Relaxed structures from a DFT study of the aqueous oxidation of the Ge-Ge bond of GeH2F-GeH3 (a cluster model of germanium) by H2O2; 3 further explicit waters

They can include metastable forms and fragments. Learned potentials proposed many of the starting structures.

The reactants' complex (1 F, 2 Ge, 13 H and 5 O atoms, singlet), relaxed in B3LYP-D4 in a continuum of water:
21
pbc="F F F"
F 3.765 -1.251 -1.462
Ge 1.928 -1.251 -1.22
Ge 1.784 -0.422 1.065
O -1.312 -0.381 -2.096
O -0.697 -1.337 -1.213
O -2.182 -0.967 0.968
O -1.364 1.623 1.517
O -0.379 1.911 -1.067
H 1.535 -0.334 -2.385
H 1.647 -2.742 -1.462
H 1.686 1.114 1.066
H 3.076 -0.837 1.799
H 0.574 -1.017 1.8
H -2.023 2.267 1.822
H -1.242 -1.249 -0.375
H -1.96 -0.04 1.221
H -3.124 -0.948 0.739
H -0.655 1.652 2.18
H -0.699 1.872 -0.136
H 0.586 1.848 -0.995
H -0.945 0.489 -1.766

The products' complex (1 F, 2 Ge, 13 H and 5 O atoms, singlet), relaxed in B3LYP-D4 in a continuum of water:
21
pbc="F F F"
F -3.165 0.398 0.163
Ge -1.66 -0.285 -0.699
Ge -0.976 2.215 1.217
O -0.489 0.744 0.231
O 0.16 -1.132 -1.762
O 1.204 -0.809 1.749
O 1.325 -2.863 -0.034
O 1.709 1.156 -1.388
H -1.798 -1.714 -0.192
H -2.001 0.243 -2.088
H -1.839 3.12 0.327
H -1.715 1.727 2.47
H 0.382 2.847 1.553
H 0.959 1.178 -0.749
H 0.614 -1.808 -1.19
H 0.723 -1.014 2.565
H 0.587 -0.239 1.227
H 2.252 -3.064 -0.233
H 1.353 -2.19 0.694
H 0.823 -0.413 -1.877
H 1.554 1.904 -1.985

An intermediate (1 F, 2 Ge, 13 H and 5 O atoms, singlet), relaxed in B3LYP-D4 in a continuum of water:
21
pbc="F F F"
F -2.01 0.378 -1.695
Ge -0.259 1.149 -0.928
Ge -1.3 1.129 1.28
O 2.496 1.924 -1.068
O 1.47 1.733 -0.053
O 2.065 -0.65 0.956
O 0.081 -2.174 0.907
O -1.67 -2.061 -0.89
H 0.443 -0.048 -1.587
H -0.399 2.403 -1.809
H -0.258 1.09 2.416
H -2.236 -0.085 1.438
H -2.147 2.408 1.454
H 2.418 2.872 -1.271
H 2.784 -1.019 0.419
H -0.618 -2.068 0.123
H 1.898 0.274 0.596
H 0.894 -1.493 0.871
H -0.393 -2.024 1.744
H -1.409 -2.596 -1.655
H -1.851 -1.142 -1.247
